Relaxed structures from a DFT study of La on Rh's site in Rh (Fm-3m)

They can include metastable forms and reference structures, such as a clean host or a free molecule. Learned potentials proposed many of the starting structures, and made any amorphous part.

A periodic cell (LaRh215), relaxed in r2SCAN:
216
Lattice="0 11.4064 11.4064 11.4064 0 11.4064 11.4064 11.4064 0" pbc="T T T"
La 0 0 0
Rh 1.971 1.971 0
Rh 3.837 3.837 0
Rh 5.703 5.703 0
Rh 7.569 7.569 0
Rh 9.436 9.436 0
Rh 3.817 1.911 1.911
Rh 1.911 3.817 1.911
Rh 5.709 3.803 1.905
Rh 3.803 5.709 1.905
Rh 7.603 5.698 1.905
Rh 5.698 7.603 1.905
Rh 9.496 7.589 1.911
Rh 7.589 9.496 1.911
Rh 1.971 0 1.971
Rh 0 1.971 1.971
Rh 11.406 9.436 1.971
Rh 9.436 11.406 1.971
Rh 3.837 0 3.837
Rh 1.911 1.911 3.817
Rh 5.709 1.905 3.803
Rh 0 3.837 3.837
Rh 3.805 3.805 3.805
Rh 7.604 3.802 3.802
Rh 1.905 5.709 3.803
Rh 5.703 5.703 3.805
Rh 9.501 5.698 3.803
Rh 3.802 7.604 3.802
Rh 7.601 7.601 3.805
Rh 11.406 7.569 3.837
Rh 5.698 9.501 3.803
Rh 9.496 9.496 3.817
Rh 7.569 11.406 3.837
Rh 11.406 11.406 3.793
Rh 5.703 0 5.703
Rh 3.803 1.905 5.709
Rh 7.603 1.905 5.698
Rh 1.905 3.803 5.709
Rh 5.703 3.805 5.703
Rh 9.501 3.803 5.698
Rh 0 5.703 5.703
Rh 3.805 5.703 5.703
Rh 7.602 5.703 5.703
Rh 11.406 5.703 5.703
Rh 1.905 7.603 5.698
Rh 5.703 7.602 5.703
Rh 9.501 7.603 5.709
Rh 13.312 7.603 5.709
Rh 3.803 9.501 5.698
Rh 7.603 9.501 5.709
Rh 11.406 9.505 5.706
Rh 15.21 9.501 5.709
Rh 5.703 11.406 5.703
Rh 9.505 11.406 5.706
Rh 13.308 11.406 5.706
Rh 7.603 13.312 5.709
Rh 11.406 13.308 5.706
Rh 9.501 15.21 5.709
Rh 7.569 0 7.569
Rh 5.698 1.905 7.603
Rh 9.496 1.911 7.589
Rh 3.802 3.802 7.604
Rh 7.601 3.805 7.601
Rh 11.406 3.837 7.569
Rh 1.905 5.698 7.603
Rh 5.703 5.703 7.602
Rh 9.501 5.709 7.603
Rh 13.312 5.709 7.603
Rh 0 7.569 7.569
Rh 3.805 7.601 7.601
Rh 7.604 7.604 7.604
Rh 11.406 7.607 7.607
Rh 15.208 7.604 7.604
Rh 1.911 9.496 7.589
Rh 5.709 9.501 7.603
Rh 9.506 9.506 7.606
Rh 13.307 9.506 7.606
Rh 17.104 9.501 7.603
Rh 3.837 11.406 7.569
Rh 7.607 11.406 7.607
Rh 11.406 11.406 7.606
Rh 15.206 11.406 7.607
Rh 5.709 13.312 7.603
Rh 9.506 13.307 7.606
Rh 13.307 13.307 7.606
Rh 7.604 15.208 7.604
Rh 11.406 15.206 7.607
Rh 9.501 17.104 7.603
Rh 9.436 0 9.436
Rh 11.406 1.971 9.436
Rh 0 9.436 9.436
Rh 1.971 11.406 9.436
Rh 7.589 1.911 9.496
Rh 5.698 3.803 9.501
Rh 9.496 3.817 9.496
Rh 3.803 5.698 9.501
Rh 7.603 5.709 9.501
Rh 11.406 5.706 9.505
Rh 15.21 5.709 9.501
Rh 1.911 7.589 9.496
Rh 5.709 7.603 9.501
Rh 9.506 7.606 9.506
Rh 13.307 7.606 9.506
Rh 17.104 7.603 9.501
Rh 3.817 9.496 9.496
Rh 7.606 9.506 9.506
Rh 11.406 9.506 9.506
Rh 15.207 9.506 9.506
Rh 5.706 11.406 9.505
Rh 9.506 11.406 9.506
Rh 13.307 11.406 9.506
Rh 17.107 11.406 9.505
Rh 7.606 13.307 9.506
Rh 11.406 13.307 9.506
Rh 15.207 13.307 9.506
Rh 5.709 15.21 9.501
Rh 9.506 15.207 9.506
Rh 13.307 15.207 9.506
Rh 7.603 17.104 9.501
Rh 11.406 17.107 9.505
Rh 9.436 1.971 11.406
Rh 7.569 3.837 11.406
Rh 11.406 3.793 11.406
Rh 5.703 5.703 11.406
Rh 9.505 5.706 11.406
Rh 13.308 5.706 11.406
Rh 3.837 7.569 11.406
Rh 7.607 7.607 11.406
Rh 11.406 7.606 11.406
Rh 15.206 7.607 11.406
Rh 1.971 9.436 11.406
Rh 5.706 9.505 11.406
Rh 9.506 9.506 11.406
Rh 13.307 9.506 11.406
Rh 17.107 9.505 11.406
Rh 3.793 11.406 11.406
Rh 7.606 11.406 11.406
Rh 11.406 11.406 11.406
Rh 15.206 11.406 11.406
Rh 19.02 11.406 11.406
Rh 5.706 13.308 11.406
Rh 9.506 13.307 11.406
Rh 13.307 13.307 11.406
Rh 17.107 13.308 11.406
Rh 7.607 15.206 11.406
Rh 11.406 15.206 11.406
Rh 15.206 15.206 11.406
Rh 9.505 17.107 11.406
Rh 13.308 17.107 11.406
Rh 11.406 19.02 11.406
Rh 7.603 5.709 13.312
Rh 11.406 5.706 13.308
Rh 5.709 7.603 13.312
Rh 9.506 7.606 13.307
Rh 13.307 7.606 13.307
Rh 7.606 9.506 13.307
Rh 11.406 9.506 13.307
Rh 15.207 9.506 13.307
Rh 5.706 11.406 13.308
Rh 9.506 11.406 13.307
Rh 13.307 11.406 13.307
Rh 17.107 11.406 13.308
Rh 7.606 13.307 13.307
Rh 11.406 13.307 13.307
Rh 15.207 13.307 13.307
Rh 18.996 13.317 13.317
Rh 9.506 15.207 13.307
Rh 13.307 15.207 13.307
Rh 17.104 15.21 13.312
Rh 20.902 15.224 13.317
Rh 11.406 17.107 13.308
Rh 15.21 17.104 13.312
Rh 13.317 18.996 13.317
Rh 15.224 20.902 13.317
Rh 9.501 5.709 15.21
Rh 7.604 7.604 15.208
Rh 11.406 7.607 15.206
Rh 5.709 9.501 15.21
Rh 9.506 9.506 15.207
Rh 13.307 9.506 15.207
Rh 7.607 11.406 15.206
Rh 11.406 11.406 15.206
Rh 15.206 11.406 15.206
Rh 9.506 13.307 15.207
Rh 13.307 13.307 15.207
Rh 17.104 13.312 15.21
Rh 20.902 13.317 15.224
Rh 11.406 15.206 15.206
Rh 15.208 15.208 15.208
Rh 19.008 15.212 15.212
Rh 13.312 17.104 15.21
Rh 17.11 17.11 15.211
Rh 15.212 19.008 15.212
Rh 13.317 20.902 15.224
Rh 9.501 7.603 17.104
Rh 7.603 9.501 17.104
Rh 11.406 9.505 17.107
Rh 9.505 11.406 17.107
Rh 13.308 11.406 17.107
Rh 11.406 13.308 17.107
Rh 15.21 13.312 17.104
Rh 13.312 15.21 17.104
Rh 17.11 15.211 17.11
Rh 15.211 17.11 17.11
Rh 19.008 17.11 17.11
Rh 17.11 19.008 17.11
Rh 11.406 11.406 19.02
Rh 13.317 13.317 18.996
Rh 15.212 15.212 19.008
Rh 17.11 17.11 19.008
Rh 19.008 19.008 19.008
Rh 20.902 20.902 18.996
Rh 15.224 13.317 20.902
Rh 13.317 15.224 20.902
Rh 20.902 18.996 20.902
Rh 18.996 20.902 20.902
